Relaxed structures from a DFT study of these cases:
- an O vacancy with added 2 F near the interface of amorphous HfO2 on amorphous InGa3Zn2O8
- an O vacancy near the interface of amorphous HfO2 on amorphous InGa3Zn2O8

They can include metastable forms and reference structures, such as a clean host or a free molecule. Learned potentials proposed many of the starting structures, and made any amorphous part.

A periodic cell (F2Ga30Hf40In10O159Zn20), relaxed in r2SCAN:
261
Lattice="11 0 0 0 11 0 0 0 25.96" pbc="T T T"
Ga 0.844 4.838 0.168
O 0.58 1.298 0.335
Ga 1.798 9.304 0.546
O 4.305 10.998 0.632
O 4.502 5.734 0.734
O 0.563 7.964 0.73
O 3.47 8.459 0.875
Zn 4.759 1.89 0.999
O 10.238 5.81 0.955
In 9.685 2.433 1.058
O 7.63 9.97 1.309
Zn 7.243 0.854 1.695
O 1.809 5.473 1.665
O 7.149 5.806 1.702
Zn 7.046 7.961 1.775
In 9.711 9.844 1.786
O 0.943 10.322 1.891
Ga 1.362 1.242 2.07
O 6.284 2.617 2.112
Zn 5.68 4.546 2.112
Ga 4.476 9.763 2.054
O 3.119 1.994 2.163
Ga 0.508 6.759 2.234
O 0.571 3.019 2.304
O 8.993 7.766 2.288
O 9.271 0.903 2.472
Ga 8.861 5.698 2.513
In 3.472 6.735 2.474
Zn 2.548 3.82 2.602
O 9.032 3.771 2.713
O 5.223 8.07 2.842
O 5.714 0.061 2.988
O 1.738 7.873 3.009
O 4.161 4.808 3.34
O 3.234 10.199 3.34
O 10.593 5.847 3.584
Zn 3.995 0.955 3.706
Zn 7.555 2.863 3.652
Ga 10.887 4.025 3.711
Ga 1.454 9.634 3.683
O 10.204 9.657 3.888
O 1.104 0.788 4.001
O 8.111 6.126 4.262
In 10.031 0.714 4.536
In 9.08 7.97 4.505
Ga 6.749 10.741 4.454
O 1.832 4.042 4.574
O 7.151 8.98 4.636
Ga 5.518 8 4.686
O 3.275 6.73 4.83
O 7.99 1.105 4.933
O 6.471 3.692 4.972
O 10.392 2.896 5.091
Ga 3.411 4.958 5.135
O 3.728 1.867 5.316
O 1.315 9.014 5.418
In 1.732 2.114 5.532
Ga 7.133 5.274 5.528
O 5.864 6.585 5.787
O 4.3 8.907 5.791
O 5.889 0.328 5.963
Ga 2.659 7.978 6.005
Zn 5.086 2.893 6.157
O 9.639 7.941 6.507
O 10.544 0.237 6.563
Zn 10.991 9.337 6.748
Ga 7.429 1.154 6.804
O 3.999 4.463 6.827
Ga 10.354 3.469 6.857
Ga 4.753 10.285 6.938
O 8.062 5.086 7.123
F 2.646 10.404 7.12
O 10.61 5.205 7.296
O 0.95 2.635 7.359
Zn 5.757 7.417 7.481
O 6.342 2.437 7.557
O 9.06 2.35 7.596
Ga 9.177 6.558 7.632
O 2.107 7.48 7.712
O 5.905 9.281 7.91
O 8.138 10.875 8.007
F 4.323 0.571 8.176
Ga 9.858 0.652 8.23
Zn 0.977 5.962 8.324
O 7.596 7.363 8.441
In 7.7 3.679 8.676
O 0.41 9.823 8.697
Ga 4.207 4.75 8.757
Ga 7.538 9.249 8.817
O 4.59 6.676 8.878
Ga 2.214 10.311 8.915
Zn 1.804 2.668 8.999
Zn 5.427 1.831 9.248
O 3.756 2.988 9.221
O 10.304 6.897 9.251
Ga 2.929 7.44 9.446
O 6.014 4.641 9.579
O 2.413 5.51 9.622
O 3.538 9.24 9.601
O 1.998 0.796 9.915
Ga 10.773 8.686 10.041
O 9.918 1.036 10.055
O 7.187 2.123 10.096
O 8.996 9.294 10.136
In 6.383 6.643 10.208
O 8.889 4.217 10.437
O 6.451 8.932 10.459
O 1.434 7.891 10.618
Ga 9.587 5.922 10.712
O 4.937 0.723 10.797
O 1.166 3.146 10.757
Ga 4.869 9.908 10.796
Ga 8.294 0.963 10.996
Zn 0.519 0.468 11.108
In 3.343 1.992 11.223
O 8.177 6.879 11.283
Ga 1.878 4.817 11.403
Zn 7.281 3.527 11.573
O 0.019 5.338 11.693
Ga 7.975 8.841 11.695
O 3.549 4.018 11.759
O 5.114 6.716 11.867
O 0.133 9.631 11.859
In 10.304 3.157 12.012
O 7.719 10.71 12.208
O 8.373 2.125 12.498
Ga 4.751 5.094 12.525
Ga 1.181 8.067 12.505
O 4.541 9.363 12.474
O 0.009 1.3 12.8
O 2.142 6.344 12.839
O 2.826 0.927 12.923
O 6.264 4.17 12.977
Zn 5.739 8.04 13.237
O 1.282 3.723 13.347
O 10.619 7.429 13.396
O 7.621 8.314 13.407
Zn 10.39 10.437 13.453
Zn 3.465 10.23 13.691
O 9.71 4.227 13.792
Hf 0.269 5.536 13.867
Hf 7.43 0.82 14.079
Hf 1.573 1.941 14.102
O 2.122 8.642 14.086
O 4.32 5.27 14.377
Zn 8.952 7.489 14.531
O 5.74 2.04 14.681
Hf 3.189 6.937 14.724
O 8.943 10.697 14.727
Hf 5.75 4.032 15.034
O 4.928 7.958 14.993
O 0.551 10.816 15.047
O 8.478 2.155 15.33
O 6.136 10.634 15.277
O 1.673 5.677 15.372
O 3.044 2.462 15.488
O 7.33 5.089 15.588
O 10.081 5.977 15.604
O 3.311 10.6 15.57
O 0.408 2.207 15.754
Hf 9.135 4.114 15.789
Hf 9.95 0.866 16.105
Hf 4.616 1.02 16.105
O 7.957 7.907 16.151
Hf 1.559 9.475 16.166
Hf 6.174 8.88 16.436
O 2.699 7.686 16.612
O 10.995 8.123 16.7
O 5.411 3.935 17.017
O 10.955 4.133 17.044
Hf 1.832 3.009 17.142
Hf 0.687 6.221 17.078
O 10.136 10.394 17.494
O 5.944 1.207 17.615
O 5.479 7.188 17.553
O 8.437 4.274 17.702
Hf 9.138 8.505 17.737
Hf 6.847 5.633 17.796
O 9.508 1.833 17.885
O 3.493 1.888 17.886
O 7.503 9.717 17.906
O 2.147 10.102 17.907
O 2.183 4.838 18.013
O 4.955 9.705 17.959
Hf 3.684 8.084 18.439
O 1.038 1.805 18.553
O 8.238 6.853 18.667
Hf 5.271 2.848 18.797
Hf 10.047 3.649 18.884
O 10.746 5.772 18.896
O 1.648 7.52 18.984
Hf 6.393 10.938 19.223
Hf 10.053 0.417 19.256
Hf 2.658 0.518 19.313
O 6.06 4.776 19.409
O 10.13 8.451 19.541
O 3.829 6.462 19.68
O 6.907 2.095 19.791
Hf 1.771 5.629 19.919
O 4.614 0.933 19.992
O 3.238 9.417 20.101
O 8.346 10.811 20.128
O 8.835 4.525 20.24
O 0.764 10.799 20.171
O 0.71 3.913 20.319
O 4.173 3.443 20.423
Hf 9.457 6.498 20.43
O 9.835 2.089 20.463
Hf 0.965 8.781 20.511
O 6.13 9.746 20.945
O 2.343 1.62 21.127
Hf 4.729 5.317 21.172
Hf 7.615 3.247 21.275
O 0.4 6.796 21.26
O 8.043 7.68 21.3
Hf 0.537 2.306 21.525
O 2.644 5.587 21.746
Hf 8.099 9.62 21.802
Hf 4.357 9.04 21.86
O 10.259 9.489 21.918
Hf 4.194 2.002 21.988
O 6.627 4.886 21.97
O 5.29 7.172 22.013
O 2.264 8.438 22.164
O 9.131 5.701 22.438
O 6.211 2.132 22.488
O 4.195 10.957 22.511
O 4.224 3.96 22.895
Hf 7.23 6.657 22.923
O 8.67 2.82 22.954
O 0.44 3.478 23.127
Hf 1.608 6.756 23.07
O 0.419 0.924 23.213
O 7.223 8.677 23.493
O 8.659 10.751 23.489
Hf 10.646 10.148 23.736
Hf 9.609 4.396 23.89
O 0.257 8.181 23.93
O 3.142 1.705 24.014
O 4.286 8.915 24.004
Hf 7.08 2.18 24.392
O 5.776 5.929 24.45
O 3.084 6.35 24.401
O 0.29 5.779 24.51
Hf 3.892 10.849 24.547
O 6.056 0.297 24.648
Hf 1.241 2.178 24.643
O 8.471 6.462 24.706
Hf 4.121 4.466 24.776
O 1.909 10.253 24.948
O 8.026 3.87 25.125
Hf 7.468 9.95 25.134
Hf 4.625 7.439 25.341
O 5.4 2.987 25.4
Hf 10.149 7.344 25.382
O 10.649 3.487 25.52
O 2.309 3.808 25.47
O 9.573 9.395 25.519
Zn 7.151 5.439 25.802
O 8.195 1.241 25.861
O 6.302 8.342 25.941

A periodic cell (F2Ga30Hf40In10O159Zn20), relaxed in r2SCAN:
261
Lattice="11 0 0 0 11 0 0 0 25.96" pbc="T T T"
O 6.269 8.398 0.017
Ga 0.874 4.834 0.157
O 0.628 1.311 0.367
Ga 1.823 9.358 0.551
O 4.542 5.731 0.721
O 4.319 10.986 0.653
O 10.298 5.843 0.932
O 0.432 8.155 0.858
O 3.463 8.457 0.872
Zn 4.83 1.885 0.971
In 9.774 2.42 1.086
O 7.743 9.957 1.284
O 1.851 5.518 1.624
Zn 7.337 0.836 1.692
O 7.191 5.801 1.703
Zn 7.08 7.974 1.776
In 9.82 9.791 1.789
O 1.122 10.381 1.96
Ga 1.446 1.285 2.096
O 3.192 2.034 2.116
O 6.325 2.619 2.118
Zn 5.722 4.54 2.089
Ga 4.533 9.753 2.062
Ga 0.556 6.79 2.232
O 0.658 3.064 2.317
O 8.986 7.747 2.329
In 3.519 6.75 2.429
O 9.38 0.866 2.474
Ga 8.901 5.693 2.522
Zn 2.62 3.851 2.627
O 9.093 3.768 2.687
O 5.252 8.065 2.849
O 5.827 0.036 2.94
O 1.81 7.863 3.038
O 4.218 4.885 3.344
O 3.412 10.157 3.489
Zn 4.131 0.984 3.636
Zn 7.628 2.839 3.629
O 10.641 5.872 3.558
Ga 10.962 4.062 3.732
Ga 1.589 9.632 3.717
O 10.312 9.618 3.903
O 1.216 0.84 4.038
O 8.218 6.049 4.309
Ga 6.8 10.648 4.438
In 10.133 0.703 4.544
In 9.103 7.947 4.503
O 1.864 4.175 4.581
Ga 5.474 7.908 4.71
O 7.141 8.88 4.651
O 8.054 1 4.91
O 3.433 6.855 4.896
O 3.833 2.198 5.003
O 10.427 2.902 5.068
O 6.64 3.583 5.051
Ga 3.501 5.03 5.14
In 1.873 2.208 5.515
O 1.488 9.089 5.479
Ga 7.22 5.205 5.552
O 5.884 6.44 5.713
O 5.915 0.216 5.935
Zn 5.135 2.882 6.181
Ga 2.752 8.005 6.161
O 4.586 8.717 6.268
O 9.698 7.918 6.486
O 10.665 0.25 6.57
Zn 0.026 9.326 6.704
Ga 7.468 1.099 6.752
Ga 10.392 3.429 6.846
O 4.035 4.465 6.837
Ga 4.737 10.423 7.093
O 1.041 2.708 7.314
O 7.934 5.174 7.273
O 10.522 5.179 7.28
Zn 5.637 7.276 7.407
F 2.78 10.102 7.38
F 3.975 1.093 7.508
O 6.369 2.343 7.557
O 9.088 2.318 7.581
Ga 9.087 6.62 7.631
O 2.047 7.411 7.761
O 8.227 10.771 7.854
Ga 9.885 0.589 8.219
Zn 0.903 5.895 8.304
O 7.379 7.617 8.26
O 5.695 10.241 8.627
In 7.687 3.594 8.69
O 0.308 9.768 8.71
Ga 4.213 4.69 8.774
O 4.539 6.646 8.873
Ga 7.396 9.393 8.883
Zn 1.821 2.607 8.989
Zn 5.36 1.575 9.113
Ga 2.089 10.149 9.095
O 10.155 6.874 9.23
O 3.755 2.962 9.265
Ga 2.841 7.336 9.513
O 6.016 4.626 9.603
O 2.346 5.459 9.643
O 3.406 9.105 9.802
O 1.947 0.744 9.905
O 9.874 0.997 10.046
O 7.123 2.025 10.075
Ga 10.639 8.649 10.056
In 6.314 6.638 10.207
O 8.896 9.313 10.164
O 8.851 4.135 10.454
O 6.413 8.803 10.536
O 1.263 7.806 10.619
O 4.811 0.72 10.744
Ga 9.53 5.848 10.701
Ga 4.883 9.899 10.709
O 1.131 3.083 10.751
Ga 8.26 0.917 11.007
Zn 0.475 0.489 11.132
In 3.295 1.995 11.236
O 8.131 6.834 11.231
Ga 1.818 4.754 11.423
Zn 7.142 3.441 11.52
O 10.963 5.291 11.691
Ga 7.929 8.787 11.731
O 3.502 4.005 11.792
O 5.019 6.71 11.866
O 0.079 9.625 11.866
In 10.216 3.139 12.02
O 7.677 10.668 12.226
O 8.284 2.098 12.499
Ga 4.703 5.088 12.544
Ga 1.106 8.043 12.507
O 4.624 9.475 12.468
O 10.914 1.292 12.813
O 2.09 6.325 12.845
O 2.722 0.897 12.904
O 6.233 4.171 12.961
Zn 5.675 8.055 13.214
O 1.241 3.702 13.333
O 10.562 7.394 13.403
O 7.58 8.227 13.427
Zn 10.334 10.416 13.458
Zn 3.43 10.22 13.648
O 9.675 4.204 13.815
Hf 0.238 5.511 13.874
Hf 7.378 0.797 14.077
Hf 1.498 1.914 14.102
O 2.088 8.63 14.064
O 4.309 5.255 14.405
Zn 8.899 7.4 14.556
O 5.684 2.029 14.676
Hf 3.158 6.919 14.716
O 8.899 10.673 14.733
Hf 5.771 4.025 15.023
O 4.893 7.947 14.988
O 0.528 10.842 15.049
O 8.413 2.132 15.337
O 6.101 10.621 15.279
O 1.652 5.652 15.376
O 2.962 2.403 15.494
O 3.285 10.57 15.548
O 7.356 5.062 15.592
O 10.073 5.942 15.626
O 0.298 2.257 15.73
Hf 9.158 4.055 15.82
Hf 9.903 0.854 16.098
Hf 4.582 0.993 16.102
O 7.926 7.849 16.184
Hf 1.542 9.477 16.152
Hf 6.154 8.863 16.421
O 2.668 7.673 16.604
O 10.975 8.115 16.695
O 5.409 3.946 17.005
Hf 1.803 2.999 17.141
O 10.962 4.136 17.086
Hf 0.686 6.221 17.085
O 10.127 10.387 17.486
O 5.936 1.214 17.595
O 5.464 7.191 17.555
O 8.441 4.28 17.728
Hf 9.127 8.497 17.738
Hf 6.859 5.644 17.779
O 9.497 1.841 17.877
O 3.485 1.89 17.887
O 4.936 9.716 17.924
O 7.494 9.717 17.879
O 2.133 10.088 17.901
O 2.192 4.823 18.017
Hf 3.676 8.085 18.425
O 1.027 1.77 18.54
O 8.239 6.853 18.691
Hf 5.274 2.856 18.776
Hf 10.047 3.654 18.909
O 10.754 5.773 18.918
O 1.649 7.514 18.984
Hf 10.071 0.422 19.237
Hf 6.404 10.947 19.196
Hf 2.676 0.502 19.306
O 6.072 4.783 19.397
O 10.135 8.448 19.538
O 3.832 6.467 19.673
O 6.915 2.104 19.774
Hf 1.782 5.619 19.918
O 4.63 0.932 19.979
O 3.251 9.427 20.086
O 8.359 10.811 20.106
O 0.769 10.803 20.189
O 0.733 3.893 20.321
O 8.863 4.537 20.287
O 4.193 3.444 20.42
Hf 9.465 6.513 20.447
O 9.853 2.083 20.45
Hf 0.969 8.778 20.504
O 6.136 9.744 20.904
O 2.373 1.602 21.119
Hf 4.75 5.326 21.157
Hf 7.609 3.25 21.267
O 0.411 6.796 21.272
O 8.049 7.688 21.313
Hf 0.563 2.269 21.509
O 2.664 5.584 21.741
Hf 4.375 9.046 21.849
Hf 8.089 9.634 21.787
O 10.26 9.453 21.924
Hf 4.222 2.006 21.98
O 6.647 4.903 21.964
O 5.292 7.178 22.007
O 2.288 8.44 22.14
O 6.237 2.137 22.493
O 9.141 5.739 22.506
O 4.248 10.962 22.514
O 8.717 2.789 22.909
O 4.254 3.965 22.889
Hf 7.233 6.679 22.942
O 0.499 3.45 23.113
Hf 1.641 6.764 23.063
O 0.437 0.918 23.216
O 7.149 8.723 23.459
O 8.658 10.764 23.465
Hf 10.655 10.143 23.721
Hf 9.687 4.341 23.826
O 3.186 1.709 24.009
O 0.357 8.208 23.975
O 4.276 8.92 24
Hf 7.128 2.205 24.388
O 5.795 5.956 24.447
O 3.1 6.345 24.405
O 0.306 5.782 24.489
Hf 3.945 10.858 24.551
O 6.098 0.321 24.691
Hf 1.287 2.15 24.651
Hf 4.149 4.468 24.769
O 8.426 6.693 24.762
O 8.04 3.968 24.999
O 1.947 10.309 24.96
Hf 7.499 9.931 25.119
Hf 4.634 7.449 25.33
O 5.45 3.007 25.395
Hf 10.187 7.35 25.373
O 10.676 3.484 25.509
O 2.335 3.805 25.452
O 9.595 9.421 25.459
Zn 7.208 5.498 25.791
O 8.247 1.331 25.881

A periodic cell (F2Ga30Hf40In10O159Zn20, charge +1, net moment 1 μB), relaxed in r2SCAN:
261
Lattice="11 0 0 0 11 0 0 0 25.96" pbc="T T T"
Ga 0.839 4.832 0.176
O 0.565 1.292 0.339
Ga 1.792 9.301 0.551
O 4.307 10.994 0.634
O 4.5 5.728 0.741
O 0.528 7.986 0.757
O 3.464 8.453 0.876
Zn 4.749 1.89 0.996
O 10.235 5.81 0.964
In 9.676 2.427 1.061
O 7.62 9.963 1.311
Zn 7.228 0.845 1.698
O 1.808 5.474 1.668
O 7.147 5.804 1.7
Zn 7.044 7.946 1.767
In 9.722 9.831 1.781
O 0.951 10.326 1.898
Ga 1.358 1.244 2.069
O 6.282 2.614 2.114
Zn 5.671 4.544 2.101
Ga 4.473 9.759 2.053
O 3.116 1.993 2.165
Ga 0.513 6.758 2.243
O 0.567 3.019 2.305
O 8.968 7.768 2.29
O 9.255 0.888 2.469
Ga 8.86 5.693 2.512
In 3.474 6.731 2.479
Zn 2.546 3.819 2.605
O 9.027 3.767 2.715
O 5.227 8.069 2.84
O 5.722 0.064 2.987
O 1.744 7.875 3.015
O 4.164 4.799 3.347
O 3.244 10.198 3.348
O 10.588 5.85 3.588
Zn 3.994 0.958 3.708
Zn 7.551 2.86 3.653
Ga 10.886 4.025 3.713
Ga 1.46 9.638 3.686
O 10.204 9.646 3.886
O 1.098 0.785 4.003
O 8.107 6.121 4.261
In 10.026 0.704 4.532
In 9.072 7.967 4.508
Ga 6.746 10.74 4.461
O 1.826 4.039 4.579
Ga 5.521 7.995 4.684
O 7.147 8.98 4.65
O 3.266 6.72 4.831
O 7.988 1.102 4.938
O 6.482 3.667 4.999
O 10.388 2.89 5.09
Ga 3.408 4.951 5.14
O 3.719 1.866 5.322
O 1.324 9.029 5.427
In 1.721 2.11 5.532
Ga 7.131 5.265 5.525
O 5.856 6.57 5.778
O 4.3 8.9 5.785
O 5.879 0.339 5.966
Ga 2.659 7.974 6
Zn 5.075 2.888 6.163
O 9.631 7.944 6.514
O 10.536 0.234 6.564
Zn 10.989 9.335 6.747
Ga 7.421 1.165 6.803
O 3.994 4.458 6.838
Ga 10.347 3.469 6.852
Ga 4.759 10.274 6.932
O 8.06 5.083 7.121
F 2.678 10.432 7.125
O 10.61 5.204 7.291
O 0.938 2.628 7.364
Zn 5.755 7.394 7.474
O 6.322 2.439 7.582
O 9.044 2.356 7.593
Ga 9.181 6.551 7.63
O 2.116 7.48 7.713
O 5.912 9.256 7.89
O 8.124 10.885 8.007
F 4.378 0.519 8.237
Ga 9.846 0.661 8.222
Zn 0.985 5.957 8.308
O 7.597 7.345 8.448
In 7.696 3.69 8.677
O 0.431 9.807 8.692
Ga 4.202 4.74 8.764
Ga 7.545 9.239 8.787
O 4.595 6.667 8.887
Ga 2.226 10.304 8.913
Zn 1.804 2.652 8.995
O 3.763 2.967 9.227
Zn 5.435 1.83 9.266
O 10.306 6.884 9.256
Ga 2.934 7.433 9.444
O 6.013 4.633 9.603
O 2.417 5.497 9.611
O 3.544 9.234 9.621
O 2.005 0.785 9.919
O 9.92 1.036 10.046
Ga 10.786 8.67 10.027
O 7.182 2.109 10.1
O 9.008 9.29 10.101
In 6.382 6.643 10.206
O 8.878 4.213 10.441
O 6.462 8.937 10.446
O 1.443 7.874 10.62
Ga 9.591 5.913 10.716
O 4.945 0.742 10.825
O 1.19 3.137 10.762
Ga 4.887 9.917 10.775
Ga 8.307 0.954 10.996
Zn 0.517 0.444 11.097
In 3.318 2.005 11.238
O 8.182 6.886 11.288
Ga 1.883 4.823 11.396
Zn 7.281 3.53 11.579
O 3.559 4.035 11.75
O 0.02 5.319 11.692
Ga 7.998 8.85 11.656
O 5.114 6.742 11.876
O 0.118 9.61 11.851
In 10.315 3.146 12.019
O 7.751 10.691 12.209
O 8.364 2.119 12.492
Ga 4.751 5.108 12.535
Ga 1.176 8.053 12.504
O 4.627 9.434 12.492
O 0.003 1.282 12.784
O 2.139 6.329 12.839
O 2.821 0.908 12.922
O 6.267 4.186 12.977
Zn 5.748 8.047 13.225
O 1.277 3.695 13.354
O 10.619 7.41 13.398
O 7.638 8.284 13.375
Zn 10.386 10.433 13.447
Zn 3.463 10.222 13.694
O 9.707 4.213 13.793
Hf 0.276 5.512 13.873
Hf 7.422 0.817 14.089
Hf 1.561 1.909 14.115
O 2.139 8.639 14.061
O 4.322 5.271 14.382
Zn 8.995 7.494 14.56
O 5.734 2.038 14.681
Hf 3.188 6.934 14.73
O 8.94 10.682 14.724
Hf 5.754 4.03 15.04
O 4.938 7.959 14.972
O 0.559 10.822 15.037
O 8.466 2.142 15.329
O 6.137 10.627 15.273
O 1.675 5.672 15.377
O 3.028 2.443 15.489
O 7.335 5.082 15.591
O 10.084 5.961 15.605
O 3.312 10.588 15.574
O 0.386 2.21 15.754
Hf 9.138 4.101 15.796
Hf 9.943 0.856 16.108
Hf 4.607 1.018 16.108
O 7.963 7.925 16.132
Hf 1.553 9.474 16.175
Hf 6.169 8.877 16.447
O 2.703 7.694 16.606
O 10.991 8.114 16.69
O 5.406 3.927 17.017
Hf 1.824 3.004 17.146
O 10.953 4.13 17.051
Hf 0.686 6.213 17.087
O 5.477 7.177 17.54
O 10.146 10.385 17.492
O 5.936 1.198 17.614
O 8.433 4.263 17.704
Hf 9.137 8.502 17.74
Hf 6.844 5.619 17.803
O 9.501 1.825 17.883
O 3.486 1.884 17.887
O 7.501 9.711 17.907
O 2.138 10.103 17.908
O 2.181 4.832 18.016
O 4.952 9.695 17.964
Hf 3.681 8.074 18.445
O 1.03 1.801 18.554
O 8.235 6.848 18.659
Hf 5.264 2.84 18.802
Hf 10.044 3.642 18.89
O 10.742 5.766 18.9
O 1.645 7.51 18.979
Hf 6.39 10.934 19.229
Hf 10.052 0.412 19.256
Hf 2.653 0.516 19.319
O 6.058 4.764 19.414
O 10.129 8.446 19.541
O 3.829 6.456 19.681
O 6.901 2.085 19.794
Hf 1.768 5.621 19.925
O 4.608 0.929 19.994
O 3.231 9.409 20.1
O 8.345 10.803 20.126
O 8.83 4.521 20.242
O 0.76 10.793 20.174
O 0.706 3.908 20.323
O 4.166 3.439 20.426
Hf 9.455 6.493 20.433
O 9.831 2.083 20.463
Hf 0.964 8.775 20.513
O 6.127 9.743 20.948
O 2.336 1.617 21.129
Hf 4.726 5.312 21.178
Hf 7.609 3.243 21.275
O 0.398 6.792 21.262
O 8.037 7.674 21.298
Hf 0.53 2.3 21.531
O 2.643 5.585 21.751
Hf 8.097 9.614 21.8
Hf 4.352 9.035 21.862
O 10.258 9.479 21.922
Hf 4.185 1.997 21.992
O 6.623 4.881 21.975
O 5.287 7.168 22.017
O 2.261 8.434 22.167
O 9.13 5.698 22.441
O 6.203 2.131 22.491
O 4.186 10.952 22.512
O 4.218 3.956 22.898
Hf 7.227 6.652 22.923
O 8.662 2.817 22.956
O 0.434 3.474 23.133
Hf 1.603 6.753 23.074
O 0.415 0.92 23.216
O 7.221 8.672 23.495
O 8.655 10.75 23.488
Hf 10.644 10.142 23.738
Hf 9.606 4.389 23.893
O 0.259 8.178 23.942
O 3.136 1.702 24.018
O 4.286 8.91 24.007
Hf 7.068 2.174 24.389
O 3.08 6.347 24.408
O 0.288 5.776 24.519
O 5.772 5.926 24.455
Hf 3.885 10.845 24.548
O 6.049 0.294 24.642
Hf 1.234 2.173 24.648
O 8.467 6.452 24.71
Hf 4.112 4.461 24.779
O 1.903 10.25 24.953
O 8.028 3.853 25.137
Hf 7.465 9.949 25.123
Hf 4.619 7.433 25.34
O 5.396 2.984 25.402
Hf 10.144 7.337 25.385
O 10.644 3.483 25.526
O 2.304 3.802 25.478
O 9.562 9.392 25.519
Zn 7.148 5.424 25.799
O 8.174 1.223 25.875
O 6.303 8.344 25.948
